Relaxed structures from a DFT study of Na on C's site in SiC (P63mc)

They can include metastable forms and reference structures, such as a clean host or a free molecule. Learned potentials proposed many of the starting structures, and made any amorphous part.

A periodic cell (C91NaSi92, atomic moments summing to 0.4 μB), relaxed in r2SCAN:
184
Lattice="1.5389 7.9964 10.0772 10.7724 7.9964 0 -9.2335 10.6619 0" pbc="T T T"
Si 0.003 0.008 0.008
Si -1.533 2.663 0.007
Si -3.088 5.326 0.002
Si -0.006 5.326 0.001
Si 6.152 5.339 0.008
Si -4.627 7.99 0.001
Si -1.543 7.987 0.001
Si 1.531 7.991 -0.001
Si 4.614 8.002 0.003
Si 7.694 7.999 0.003
Si -3.087 10.654 0.009
Si 6.152 10.659 0
Si -1.542 13.33 -0.001
Si 0 15.992 -0.001
C 1.601 2.703 1.839
C -0.001 5.336 1.887
C 3.094 5.345 1.883
C -4.625 7.994 1.887
C -1.545 7.993 1.892
C 1.539 7.995 1.89
C 4.621 8.001 1.89
C 7.7 8.003 1.891
C -6.15 10.66 1.874
C -3.079 10.66 1.892
C -0.003 10.655 1.882
C 3.076 10.66 1.884
C 6.16 10.664 1.89
C 9.257 10.672 1.919
C -4.598 13.332 1.882
C -1.533 13.329 1.885
C 1.535 13.316 1.867
C 4.604 13.326 1.873
C 7.686 13.331 1.889
C -3.07 15.999 1.894
C 0.006 15.997 1.885
C 3.074 15.986 1.875
C 1.558 18.677 1.916
Si -1.542 4.459 2.515
Si 1.555 4.472 2.492
Si -3.087 7.114 2.521
Si -0.002 7.113 2.52
Si 3.081 7.118 2.518
Si 6.159 7.112 2.521
Si -4.618 9.771 2.52
Si -1.541 9.769 2.52
Si 1.536 9.772 2.517
Si 4.614 9.775 2.518
Si 7.704 9.778 2.519
Si 10.874 9.834 2.476
Si -6.124 12.436 2.49
Si -3.068 12.438 2.517
Si 0 12.432 2.514
Si 3.07 12.434 2.512
Si 6.143 12.445 2.508
Si -4.609 15.109 2.517
Si -1.531 15.105 2.529
Si 1.539 15.086 2.508
Si 4.609 15.098 2.521
Si 0.008 17.777 2.524
Si 3.09 17.763 2.517
C 1.542 4.479 4.383
C -0.004 7.116 4.415
C 3.074 7.115 4.412
C -4.621 9.778 4.413
C -1.545 9.772 4.414
C 1.528 9.771 4.412
C 4.593 9.767 4.412
C 7.66 9.756 4.412
C -6.128 12.43 4.381
C -3.076 12.432 4.41
C -0.009 12.422 4.411
C 3.071 12.423 4.409
C 6.127 12.447 4.399
C 9.22 12.531 4.392
C 1.537 15.039 4.384
C -4.617 15.104 4.41
C -1.54 15.087 4.42
C 4.615 15.083 4.413
C 7.674 15.138 4.414
C 3.149 17.73 4.379
C -3.089 17.765 4.415
C -0.048 17.759 4.399
Si 3.149 21.368 4.932
Si 0.002 5.349 5.038
Si -1.547 8.003 5.04
Si 1.533 8.001 5.037
Si 4.608 7.996 5.04
Si -3.083 10.657 5.037
Si -0.01 10.656 5.038
Si 3.061 10.656 5.038
Si -4.603 13.327 5.029
Si -1.54 13.317 5.038
Si 1.531 13.299 5.034
Si 4.598 13.323 5.037
Si -6.147 16.006 5.031
Si -3.072 15.982 5.038
Si 6.131 16.003 5.039
Si 4.616 18.654 5.032
Na 0.898 20.019 4.984
Si 6.102 10.675 5.053
Si 7.637 13.387 5.05
Si 3.055 15.941 5.071
Si 0.03 15.955 5.076
Si -1.566 18.633 5.053
Si 8.567 11.099 5.296
Si 1.574 17.794 5.327
C 3.036 21.302 6.849
C 1.532 7.992 6.927
C 6.122 10.647 6.943
C -3.088 10.655 6.926
C -0.009 10.655 6.929
C 3.064 10.655 6.927
C -4.629 13.318 6.915
C -1.553 13.306 6.928
C 1.53 13.315 6.929
C 4.614 13.312 6.926
C 10.759 13.329 6.922
C 7.675 13.359 6.946
C -6.17 15.987 6.916
C -3.095 15.983 6.925
C 6.15 15.998 6.927
C 9.232 15.995 6.93
C -1.552 18.644 6.936
C 4.602 18.649 6.919
C -4.627 18.65 6.926
C -0.048 15.944 6.967
C 3.114 15.942 6.967
C 1.519 18.657 6.987
C -0.023 21.321 6.97
Si 1.531 16.819 7.533
Si 3.064 19.535 7.543
Si 1.528 22.214 7.542
Si 4.598 22.201 7.522
Si -0.003 8.885 7.56
Si 3.07 8.88 7.556
Si -1.55 11.538 7.559
Si 1.528 11.544 7.557
Si 4.601 11.546 7.558
Si 7.643 11.575 7.583
Si -3.087 14.206 7.554
Si -0.02 14.189 7.572
Si 3.081 14.19 7.574
Si 6.135 14.23 7.567
Si 9.223 14.226 7.566
Si -7.702 16.881 7.557
Si -4.628 16.872 7.553
Si -1.555 16.855 7.572
Si 4.612 16.866 7.568
Si 7.688 16.879 7.557
Si -3.094 19.537 7.567
Si -0.026 19.527 7.595
Si 6.143 19.538 7.551
C 3.078 8.885 9.449
C 4.625 11.558 9.441
C -3.087 14.21 9.447
C -4.624 16.875 9.445
C 3.073 19.543 9.437
C 6.152 19.542 9.446
C 1.537 22.21 9.437
C 4.601 22.204 9.422
C -1.54 11.543 9.46
C 1.538 11.545 9.453
C -0.009 14.2 9.463
C 3.073 14.203 9.465
C 6.151 14.223 9.458
C 9.233 14.218 9.458
C -1.55 16.876 9.463
C 1.531 16.859 9.456
C 4.613 16.882 9.46
C 7.694 16.881 9.452
C 10.774 16.882 9.46
C -3.08 19.544 9.455
C -0.01 19.543 9.468
C -1.548 22.222 9.469
C 3.075 24.882 9.453
Si 3.092 10.67 10.046
Si 4.618 13.331 10.075
Si 1.537 18.64 10.068
Si -4.619 18.653 10.069
Si 4.612 18.657 10.073
Si -3.078 21.325 10.076
Si 3.07 21.313 10.062
Si 6.143 21.32 10.062
Si 4.61 23.981 10.067

A periodic cell (C91NaSi92, charge +2, atomic moments summing to 0.4 μB), relaxed in r2SCAN:
184
Lattice="1.5389 7.9964 10.0772 10.7724 7.9964 0 -9.2335 10.6619 0" pbc="T T T"
Si 6.153 5.342 0.011
Si -1.547 7.99 0.011
Si 1.547 7.991 0.011
Si 4.618 8.002 0.001
Si -3.082 10.658 0.01
Si 0.002 10.658 0.016
Si 3.082 10.66 0.009
Si -4.617 13.327 0.008
Si -1.539 13.329 0.015
Si 1.545 13.328 0.012
Si 0.071 1.82 1.653
C 1.625 2.716 1.828
C 9.209 10.684 1.845
C 1.545 18.627 1.846
C 0 5.33 1.884
C 3.081 5.337 1.887
C -4.619 7.997 1.884
C -1.541 7.994 1.893
C 1.543 7.994 1.893
C 4.622 8 1.889
C 7.704 8.002 1.896
C -6.158 10.664 1.883
C -3.08 10.661 1.892
C -0.001 10.661 1.895
C 3.078 10.661 1.893
C 6.142 10.674 1.878
C -4.615 13.326 1.893
C -1.539 13.325 1.896
C 1.541 13.325 1.894
C 4.615 13.329 1.886
C 7.693 13.329 1.885
C -3.076 15.999 1.895
C 0.002 15.975 1.884
C 3.077 15.994 1.886
Si -1.539 4.452 2.499
Si 1.541 4.454 2.51
Si -3.082 7.111 2.514
Si 0.001 7.11 2.518
Si 3.083 7.109 2.519
Si 6.156 7.111 2.522
Si -4.617 9.772 2.517
Si -1.541 9.772 2.521
Si 1.538 9.772 2.521
Si 4.611 9.773 2.517
Si 7.658 9.797 2.475
Si -6.148 12.435 2.514
Si -3.08 12.437 2.522
Si 0 12.437 2.525
Si 3.08 12.438 2.52
Si 6.152 12.45 2.513
Si -4.618 15.105 2.519
Si -1.545 15.098 2.52
Si 1.547 15.096 2.518
Si 4.618 15.104 2.511
Si 0 17.728 2.478
Si 3.085 17.768 2.501
Na 0.683 19.939 3.686
C 1.511 4.421 4.407
C 0.001 7.113 4.411
C 3.077 7.098 4.411
C -4.615 9.776 4.411
C -1.54 9.776 4.411
C 1.541 9.774 4.411
C 4.622 9.768 4.41
C 7.726 9.794 4.423
C -6.193 12.428 4.412
C -3.092 12.441 4.414
C -0.006 12.44 4.414
C 3.078 12.439 4.411
C 6.154 12.441 4.41
C 9.229 12.482 4.412
C -4.622 15.102 4.412
C -1.541 15.11 4.413
C 1.54 15.102 4.412
C 4.625 15.098 4.408
C 7.689 15.118 4.409
C 3.111 17.747 4.414
C -3.066 17.774 4.415
C 0.032 17.784 4.427
Si 0.008 5.352 5.045
Si -1.54 8.003 5.033
Si 1.542 7.999 5.032
Si 4.617 7.989 5.034
Si -3.078 10.663 5.036
Si -0.001 10.662 5.032
Si 3.076 10.663 5.032
Si 6.134 10.675 5.045
Si -4.631 13.33 5.041
Si -1.546 13.326 5.037
Si 1.536 13.32 5.034
Si 4.611 13.325 5.035
Si 7.659 13.367 5.047
Si 3.092 15.945 5.048
Si -6.159 15.98 5.037
Si -3.082 15.991 5.041
Si 6.153 16.001 5.04
Si 4.636 18.659 5.05
Si 0 15.963 5.052
Si -1.547 18.653 5.067
Si 3.046 21.31 5.082
Si 9.027 10.877 5.241
Si 1.619 18.365 5.245
C 1.539 7.995 6.916
C -3.083 10.662 6.921
C -0.003 10.664 6.916
C 3.083 10.664 6.916
C 6.16 10.661 6.926
C -4.627 13.324 6.925
C -1.545 13.33 6.92
C 1.538 13.334 6.916
C 4.619 13.334 6.919
C 7.689 13.332 6.933
C 10.767 13.326 6.927
C -6.16 15.986 6.92
C -3.078 15.992 6.925
C -0.001 15.99 6.935
C 3.079 15.989 6.934
C 6.153 15.997 6.926
C 9.226 15.991 6.916
C -4.609 18.653 6.915
C -1.534 18.66 6.938
C 4.613 18.657 6.932
C 1.546 18.638 7.021
C -0.014 21.34 7.02
C 3.063 21.316 6.954
Si -0.007 8.883 7.531
Si 3.085 8.881 7.529
Si -1.548 11.554 7.539
Si 1.538 11.558 7.529
Si 4.622 11.56 7.538
Si -7.694 16.878 7.543
Si 7.654 11.577 7.612
Si -3.084 14.215 7.555
Si -0.006 14.206 7.557
Si 3.079 14.208 7.559
Si 6.15 14.227 7.563
Si 9.231 14.224 7.561
Si 1.539 16.831 7.614
Si -4.619 16.877 7.552
Si -1.544 16.874 7.568
Si 4.62 16.881 7.567
Si 7.693 16.884 7.554
Si -3.083 19.545 7.563
Si -0.015 19.538 7.599
Si 3.099 19.549 7.599
Si 6.156 19.546 7.56
Si 1.551 22.23 7.596
Si 4.617 22.212 7.564
C 3.102 8.88 9.413
C -1.554 11.562 9.425
C 1.545 11.575 9.413
C 4.648 11.57 9.417
C -3.081 14.217 9.448
C -0.003 14.216 9.45
C -4.617 16.88 9.446
C 10.758 16.875 9.418
C 3.078 24.861 9.429
C 3.081 14.216 9.451
C 6.158 14.224 9.455
C 9.234 14.217 9.456
C -1.54 16.881 9.456
C 1.539 16.869 9.483
C 4.616 16.883 9.457
C 7.695 16.885 9.451
C -3.074 19.549 9.453
C 0 19.545 9.473
C 3.081 19.546 9.475
C 6.152 19.548 9.451
C -1.543 22.22 9.482
C 1.541 22.211 9.472
C 4.618 22.212 9.455
Si 1.543 7.984 9.999
Si -0.012 10.675 9.998
Si 3.114 10.684 9.982
Si -1.544 13.331 10.068
Si 1.539 13.336 10.066
Si 4.623 13.335 10.074
Si -3.081 15.991 10.074
Si 9.231 15.996 10.065
Si -4.611 18.654 10.065
Si 7.69 18.664 10.06
Si 6.156 21.324 10.075
Si 1.54 23.988 10.07
Si 4.619 23.988 10.07

A periodic cell (C47NaSi48, charge +3), relaxed in HSE06:
96
Lattice="0 0 10.0772 9.2335 5.3309 0 0 10.6619 0" pbc="T T T"
Si 0.007 5.343 0.006
Si 3.09 5.344 0.004
Si 6.153 5.329 0.008
Si 1.554 7.985 0.015
Si 4.601 8 0.005
Si 3.092 10.662 0.006
Si 6.153 10.681 0.014
Si 4.635 13.332 0.004
Si 7.69 13.311 0.005
C 1.633 2.72 1.822
C 0.011 0.01 1.868
Si 0.105 1.839 1.853
C 0.007 5.334 1.895
C 3.091 5.341 1.894
C 6.17 5.339 1.912
C 1.544 8.002 1.901
C 4.607 8.016 1.893
C 7.709 8.002 1.868
C 3.083 10.667 1.895
C 6.163 10.663 1.9
C 4.631 13.334 1.894
C 7.706 13.309 1.893
Si 4.618 4.444 2.527
Si 1.55 4.475 2.518
Si 0.013 7.106 2.529
Si 3.078 7.109 2.525
Si 6.109 7.126 2.49
Si 1.561 9.772 2.511
Si 4.621 9.786 2.529
Si 7.705 9.794 2.512
Si 3.11 12.433 2.518
Si 6.156 12.438 2.525
Si 7.686 15.054 2.489
Na 8.295 6.562 3.78
C 3.045 1.772 4.407
C 1.519 4.418 4.407
C 4.622 4.446 4.418
C 0.004 7.109 4.423
C 3.09 7.092 4.417
C 6.178 7.135 4.436
C 1.582 9.746 4.417
C 4.62 9.777 4.422
C 7.692 9.826 4.417
C 6.145 12.455 4.417
C 7.728 15.109 4.436
Si 4.595 2.673 5.044
Si 3.074 5.31 5.044
Si 1.503 2.647 5.064
Si 0.017 5.345 5.056
Si 6.137 5.32 5.08
Si 1.56 7.944 5.057
Si 4.587 8.01 5.059
Si 3.098 10.669 5.055
Si 6.12 10.707 5.056
Si 7.691 13.294 5.059
Si 7.444 8.248 5.258
Si 0.09 10.31 5.261
C 1.524 2.657 6.94
C 4.616 2.664 6.923
C 0.001 5.333 6.936
C 3.077 5.331 6.923
C 6.152 5.329 6.944
C 1.543 7.988 6.937
C 4.61 7.997 6.938
C 3.081 10.662 6.935
C 6.15 10.669 6.937
C 7.691 13.321 6.938
C 7.681 8.013 7.024
C 0.007 10.642 7.024
Si 3.091 3.561 7.538
Si 0.017 3.577 7.58
Si 1.547 6.212 7.572
Si 4.608 6.22 7.572
Si 7.673 6.207 7.583
Si 0.002 8.822 7.606
Si 3.074 8.886 7.573
Si 6.104 8.917 7.605
Si 7.694 11.545 7.574
Si 1.568 11.554 7.579
Si 4.614 11.56 7.572
Si 6.152 14.207 7.572
C 3.126 3.581 9.424
C 1.55 0.897 9.463
C 0.013 3.56 9.463
C 1.548 6.217 9.463
C 4.627 6.229 9.464
C 7.699 6.222 9.464
C 0.006 8.853 9.475
C 3.074 8.892 9.462
C 6.131 8.906 9.475
C 7.698 11.543 9.462
C 4.619 11.559 9.462
C 6.169 14.22 9.463
Si 1.609 2.706 9.975
Si 7.668 8.022 10.01
Si 0.009 10.627 10.011

A periodic cell (C47NaSi48, charge +2, net moment 1 μB), relaxed in HSE06:
96
Lattice="0 0 10.0772 9.2335 5.3309 0 0 10.6619 0" pbc="T T T"
Si 0.006 5.343 0.008
Si 3.087 5.337 0.008
Si 6.154 5.33 0.007
Si 1.549 7.989 0.016
Si 4.606 8.001 0.007
Si 3.091 10.661 0.008
Si 6.154 10.675 0.016
Si 4.626 13.332 0.007
Si 7.693 13.316 0.008
Si 0.077 1.822 1.687
C 1.633 2.72 1.843
C 0.005 5.331 1.9
C 3.086 5.339 1.899
C 6.165 5.336 1.912
C 1.542 7.997 1.903
C 4.604 8.01 1.897
C 7.674 8.019 1.865
C 0.009 10.633 1.865
C 3.08 10.666 1.9
C 6.158 10.664 1.903
C 4.627 13.33 1.899
C 7.699 13.309 1.897
Si 4.615 4.441 2.527
Si 1.546 4.454 2.523
Si 0.008 7.104 2.527
Si 3.076 7.107 2.522
Si 6.119 7.13 2.492
Si 1.548 9.772 2.514
Si 4.617 9.783 2.527
Si 7.698 9.783 2.514
Si 3.091 12.439 2.523
Si 6.153 12.437 2.522
Si 7.695 15.061 2.491
Na 8.371 6.608 3.708
C 3.046 1.772 4.417
C 1.519 4.418 4.417
C 4.622 4.446 4.421
C 0.004 7.112 4.423
C 3.089 7.094 4.417
C 6.185 7.129 4.437
C 1.579 9.752 4.423
C 4.622 9.776 4.423
C 7.696 9.819 4.424
C 6.146 12.453 4.417
C 7.727 15.118 4.437
Si 4.597 2.674 5.049
Si 3.076 5.312 5.049
Si 1.504 2.647 5.085
Si 0.015 5.346 5.056
Si 6.144 5.325 5.074
Si 1.558 7.953 5.057
Si 4.594 8.007 5.059
Si 3.098 10.668 5.055
Si 6.127 10.701 5.056
Si 7.692 13.302 5.059
Si 7.478 8.219 5.252
Si 0.083 10.358 5.253
C 0.001 5.337 6.933
C 3.077 5.332 6.928
C 6.152 5.329 6.94
C 1.542 7.989 6.937
C 4.611 7.997 6.938
C 3.084 10.66 6.933
C 6.151 10.667 6.937
C 4.617 13.326 6.928
C 7.692 13.322 6.939
C 1.531 2.661 6.954
C 7.681 8.014 7.025
C 0.008 10.641 7.025
Si 0.016 3.58 7.585
Si 3.095 3.563 7.553
Si 1.546 6.214 7.575
Si 4.611 6.219 7.574
Si 7.673 6.207 7.586
Si 0.002 8.828 7.609
Si 3.074 8.886 7.575
Si 6.108 8.914 7.608
Si 7.693 11.546 7.575
Si 1.57 11.551 7.585
Si 4.615 11.558 7.575
Si 6.153 14.21 7.574
C 3.117 3.577 9.43
C 0.013 3.58 9.453
C 1.548 6.22 9.465
C 4.623 6.228 9.467
C 7.685 6.214 9.452
C 0.006 8.855 9.469
C 3.076 8.887 9.464
C 6.132 8.905 9.469
C 1.567 11.548 9.453
C 7.696 11.547 9.464
C 4.622 11.558 9.465
C 6.166 14.217 9.467
Si 1.59 2.695 10.007
Si 7.681 8.014 10.026
Si 0.009 10.642 10.026

A periodic cell (C47NaSi48, charge +1), relaxed in HSE06:
96
Lattice="0 0 10.0772 9.2335 5.3309 0 0 10.6619 0" pbc="T T T"
Si 0.021 0.014 0.009
Si 6.164 5.335 0.008
Si 1.558 7.994 0.008
Si 4.625 8.005 0.011
Si 7.718 8.007 0.009
Si 6.163 10.678 0.008
Si 7.707 13.33 0.011
C 1.624 2.714 1.827
C 0.04 0.034 1.922
C 4.652 2.686 1.867
C 0.019 5.341 1.874
C 6.184 5.347 1.899
C 3.114 5.351 1.867
C 1.565 8.001 1.892
C 4.647 8.011 1.898
C 7.745 8.013 1.921
C 3.096 10.674 1.874
C 6.173 10.681 1.892
C 7.722 13.345 1.898
Si 0.132 1.853 2.478
Si 1.575 4.481 2.48
Si 4.64 4.456 2.508
Si 7.725 4.463 2.522
Si 0.023 7.111 2.511
Si 3.107 7.116 2.512
Si 6.189 7.123 2.522
Si 1.568 9.776 2.512
Si 4.631 9.791 2.512
Si 7.711 9.796 2.512
Si 3.128 12.451 2.48
Si 6.177 12.459 2.511
C 4.629 4.449 4.404
C 7.686 4.443 4.421
C 1.558 4.48 4.374
C 0.011 7.092 4.406
C 3.102 7.088 4.405
C 6.151 7.098 4.42
C 1.617 9.724 4.396
C 4.609 9.791 4.407
C 7.691 9.864 4.396
C 3.119 12.437 4.374
C 6.149 12.468 4.405
Si 1.622 2.714 4.912
Si 4.628 2.686 5.031
Si 0.016 5.333 5.04
Si 3.102 5.332 5.031
Na 8.602 6.744 4.984
Si 3.088 10.675 5.04
Si 6.141 5.322 5.061
Si 1.578 7.927 5.051
Si 4.58 8.019 5.061
Si 6.115 10.731 5.051
Si 7.696 13.283 5.06
Si 7.044 8.436 5.299
Si 0.058 9.881 5.298
C 1.505 2.647 6.831
C 4.614 2.669 6.91
C 0 5.328 6.923
C 3.079 5.326 6.91
C 6.152 5.328 6.938
C 1.555 7.977 6.942
C 4.596 7.995 6.948
C 3.076 10.663 6.923
C 6.146 10.685 6.943
C 7.683 13.311 6.948
C 7.67 7.995 6.973
C 9.221 15.973 6.973
Si 1.54 0.89 7.538
Si 0.002 3.553 7.538
Si 3.072 3.55 7.507
Si 1.55 6.205 7.564
Si 4.608 6.221 7.566
Si 7.674 6.207 7.601
Si 0 8.836 7.604
Si 3.075 8.883 7.574
Si 6.114 8.908 7.604
Si 7.691 11.547 7.573
Si 4.61 11.566 7.565
Si 6.153 14.207 7.566
C 1.549 0.902 9.433
C 0.017 3.555 9.433
C 3.094 3.563 9.404
C 1.552 6.22 9.451
C 4.632 6.23 9.455
C 7.706 6.225 9.476
C 0.017 8.884 9.486
C 3.087 8.895 9.461
C 6.164 8.899 9.486
C 4.625 11.561 9.451
C 7.708 11.553 9.461
C 6.173 14.223 9.455
Si 1.569 2.683 10.033
Si 4.629 2.677 10.056
Si 0.014 5.334 10.066
Si 3.094 5.335 10.056
Si 3.087 10.673 10.065

A periodic cell (C47NaSi48, charge -1), relaxed in HSE06:
96
Lattice="0 0 10.0772 9.2335 5.3309 0 0 10.6619 0" pbc="T T T"
Si 6.145 5.32 0.004
Si 1.528 7.991 0.009
Si 4.614 7.989 0.01
Si 6.15 10.648 0.012
Si 4.611 13.322 0.003
Si 7.692 13.322 0.007
Si 9.213 7.068 1.661
C 1.591 2.693 1.865
C 3.087 5.34 1.889
C 6.155 5.325 1.89
C 1.531 7.988 1.902
C 4.604 7.989 1.897
C 7.628 8.011 1.894
C 3.067 10.65 1.891
C 6.15 10.65 1.904
C 9.222 10.653 1.894
C 4.626 13.318 1.894
C 7.684 13.311 1.895
C 9.22 15.896 1.877
Si 4.618 4.436 2.516
Si 1.555 4.463 2.498
Si 3.068 7.109 2.531
Si 6.136 7.097 2.527
Si 1.52 9.766 2.532
Si 4.608 9.761 2.526
Si 7.681 9.751 2.531
Si 3.087 12.432 2.508
Si 6.153 12.422 2.532
Si 9.221 12.433 2.526
Si 7.681 15.084 2.526
Na 0.497 2.349 3.92
C 4.624 4.44 4.388
C 1.527 4.484 4.393
C 3.05 7.13 4.423
C 6.082 7.07 4.424
C 7.716 9.674 4.437
C 1.476 9.826 4.43
C 4.601 9.761 4.419
C 3.099 12.396 4.389
C 6.166 12.4 4.424
C 9.216 12.426 4.418
C 7.644 15.069 4.42
Si 6.118 5.299 5.042
Si 1.505 8.009 5.047
Si 6.151 10.626 5.05
Si 9.227 10.647 5.049
Si 3.056 10.658 5.043
Si 7.679 13.298 5.048
Si 4.612 2.678 5.075
Si 3.095 5.316 5.077
Si 9.104 5.333 5.108
Si 4.572 7.995 5.05
Si 7.553 7.894 5.156
Si 2.239 3.055 5.387
C 6.131 5.312 6.926
C 1.525 7.998 6.929
C 4.607 8.001 6.933
C 6.154 10.642 6.932
C 3.075 10.655 6.922
C 9.229 10.658 6.925
C 7.696 13.314 6.93
C 1.506 2.646 7.025
C 9.206 5.315 6.967
C 3.075 5.38 6.967
C 7.66 7.977 6.99
C 4.66 13.294 6.967
Si 3.115 3.572 7.548
Si 1.535 6.227 7.577
Si 4.61 6.232 7.579
Si 7.661 6.19 7.582
Si 3.066 8.878 7.565
Si 6.127 8.887 7.587
Si 9.219 8.886 7.566
Si 1.535 11.531 7.561
Si 4.623 11.537 7.576
Si 7.686 11.542 7.565
Si 6.166 14.197 7.579
Si 9.225 14.193 7.57
C 7.651 6.185 9.432
C 9.221 8.918 9.43
C 1.567 11.515 9.427
C 9.229 14.192 9.445
C 3.097 3.559 9.452
C 1.531 6.215 9.47
C 4.617 6.219 9.467
C 3.072 8.868 9.46
C 6.139 8.883 9.458
C 4.615 11.537 9.47
C 7.681 11.546 9.46
C 6.158 14.208 9.469
Si 1.52 2.65 10.034
Si 9.225 5.341 10.047
Si 3.077 5.322 10.076
Si 7.713 7.967 10.058
Si 3.076 10.644 10.075
Si 9.22 10.661 10.076

A periodic cell (C47NaSi48, charge -2, net moment 1 μB), relaxed in HSE06:
96
Lattice="0 0 10.0772 9.2335 5.3309 0 0 10.6619 0" pbc="T T T"
Si 4.619 2.681 0.008
Si 0.004 5.341 0.001
Si 3.08 5.337 0.008
Si 1.537 8.007 0.001
Si 4.621 8.013 0.012
Si 6.158 10.671 0.013
Si 0.021 1.82 1.664
C 1.623 2.72 1.88
C 4.632 2.678 1.896
C 0.004 5.33 1.887
C 3.087 5.35 1.896
C 6.157 5.346 1.891
C 1.547 7.997 1.889
C 4.613 8.009 1.9
C 7.64 8.043 1.897
C 0.005 10.61 1.864
C 3.085 10.678 1.888
C 6.156 10.68 1.899
C 7.698 13.323 1.887
Si 3.093 1.796 2.54
Si 1.549 4.456 2.535
Si 4.617 4.453 2.528
Si 0.006 7.106 2.518
Si 3.08 7.119 2.537
Si 6.149 7.129 2.539
Si 1.55 9.771 2.509
Si 4.622 9.786 2.529
Si 7.691 9.789 2.539
Si 6.162 12.45 2.538
Si 7.687 15.09 2.502
Na 9.063 6.414 3.935
C 3.111 1.797 4.424
C 1.552 4.487 4.42
C 4.62 4.458 4.418
C 7.657 4.45 4.393
C 0.008 7.087 4.39
C 3.079 7.121 4.427
C 6.143 7.134 4.431
C 1.591 9.782 4.386
C 4.62 9.79 4.419
C 7.678 9.843 4.426
C 6.168 12.46 4.426
Si 4.632 2.684 5.043
Si 0.008 5.347 5.033
Si 3.084 5.35 5.042
Si 6.154 5.355 5.04
Si 4.61 8.014 5.044
Si 3.086 10.689 5.034
Si 6.146 10.697 5.045
Si 1.521 2.704 5.065
Si 1.513 7.993 5.075
Si 7.662 8.106 5.125
Si 7.738 13.327 5.079
Si 0.016 9.873 5.384
C 4.62 2.678 6.931
C 3.089 5.337 6.929
C 6.155 5.339 6.922
C 0.004 5.353 6.921
C 4.621 8.011 6.933
C 3.081 10.669 6.919
C 6.146 10.674 6.934
C 1.556 2.7 6.963
C 9.231 5.375 7.023
C 1.585 7.971 6.97
C 7.669 8.042 6.994
C 7.655 13.303 6.972
Si 0.003 8.847 7.54
Si 1.554 0.915 7.551
Si 0.006 3.581 7.56
Si 3.092 3.572 7.564
Si 6.154 3.558 7.572
Si 1.558 6.215 7.576
Si 4.617 6.236 7.56
Si 7.683 6.247 7.557
Si 3.088 8.888 7.573
Si 6.137 8.911 7.584
Si 7.685 11.548 7.575
Si 4.616 11.567 7.562
C 0.007 3.607 9.425
C 3.101 3.575 9.447
C 7.656 6.215 9.424
C 0.007 8.873 9.448
C 1.586 11.547 9.423
C 6.16 3.567 9.466
C 1.546 6.223 9.468
C 4.614 6.238 9.458
C 3.084 8.898 9.467
C 6.141 8.908 9.463
C 4.627 11.568 9.459
C 7.696 11.554 9.467
Si 0.004 0.036 10.034
Si 1.528 2.668 10.048
Si 6.149 5.345 10.074
Si 7.726 7.993 10.058
Si 3.091 10.676 10.074
Si 7.707 13.336 10.075

A periodic cell (C47NaSi48, net moment 1 μB), relaxed in HSE06:
96
Lattice="0 0 10.0772 9.2335 5.3309 0 0 10.6619 0" pbc="T T T"
Si 6.164 5.336 0.008
Si 1.554 7.997 0.008
Si 4.628 8.009 0.011
Si 7.713 8.008 0.006
Si 0.02 10.671 0.006
Si 6.164 10.674 0.008
Si 7.711 13.33 0.01
C 1.626 2.715 1.827
C 0.038 0.033 1.918
C 0.022 5.339 1.869
C 6.181 5.345 1.894
C 3.114 5.353 1.871
C 1.565 8.003 1.891
C 4.644 8.011 1.897
C 7.743 8.012 1.918
C 3.096 10.677 1.869
C 6.175 10.68 1.891
C 4.655 13.347 1.87
C 7.721 13.344 1.897
Si 0.132 1.853 2.473
Si 1.575 4.481 2.484
Si 4.64 4.456 2.513
Si 7.721 4.462 2.526
Si 0.024 7.109 2.513
Si 3.105 7.121 2.526
Si 6.185 7.121 2.526
Si 1.569 9.781 2.516
Si 4.63 9.793 2.513
Si 7.716 9.795 2.516
Si 3.13 12.451 2.484
Si 6.18 12.455 2.526
C 4.625 4.447 4.408
C 7.672 4.438 4.411
C 1.561 4.478 4.376
C 0.013 7.079 4.396
C 3.094 7.098 4.415
C 6.141 7.091 4.411
C 1.618 9.737 4.386
C 4.599 9.799 4.397
C 7.703 9.859 4.387
C 3.119 12.44 4.376
C 6.155 12.457 4.415
Si 1.617 2.71 4.916
Si 4.637 2.68 5.03
Si 0.014 5.329 5.033
Si 3.101 5.342 5.03
Na 8.578 6.728 4.952
Si 3.083 10.675 5.033
Si 6.141 5.322 5.054
Si 1.554 7.946 5.059
Si 4.595 8.028 5.064
Si 6.12 10.702 5.059
Si 7.713 13.293 5.064
Si 7.018 8.447 5.316
Si 0.053 9.848 5.317
C 1.512 2.65 6.836
C 4.613 2.67 6.912
C 0.001 5.327 6.923
C 3.081 5.325 6.911
C 6.154 5.33 6.937
C 3.075 10.664 6.923
C 9.224 5.326 6.986
C 1.564 7.967 6.956
C 4.589 7.99 6.955
C 7.685 7.991 6.986
C 6.143 10.697 6.956
C 7.675 13.306 6.956
Si 1.537 0.891 7.539
Si 0.003 3.55 7.539
Si 3.074 3.551 7.506
Si 1.552 6.204 7.566
Si 4.609 6.223 7.566
Si 7.683 6.212 7.6
Si 0.002 8.84 7.575
Si 3.074 8.88 7.576
Si 6.118 8.908 7.576
Si 7.688 11.548 7.576
Si 4.61 11.568 7.566
Si 6.155 14.206 7.566
C 1.55 0.904 9.436
C 0.019 3.555 9.436
C 3.096 3.564 9.406
C 1.554 6.219 9.454
C 4.632 6.23 9.456
C 7.705 6.224 9.478
C 0.016 8.882 9.478
C 3.087 8.897 9.464
C 6.162 8.899 9.478
C 4.625 11.562 9.454
C 7.71 11.552 9.464
C 6.173 14.223 9.457
Si 1.57 2.683 10.034
Si 4.63 2.677 10.06
Si 0.016 5.332 10.066
Si 3.095 5.336 10.061
Si 3.087 10.675 10.066
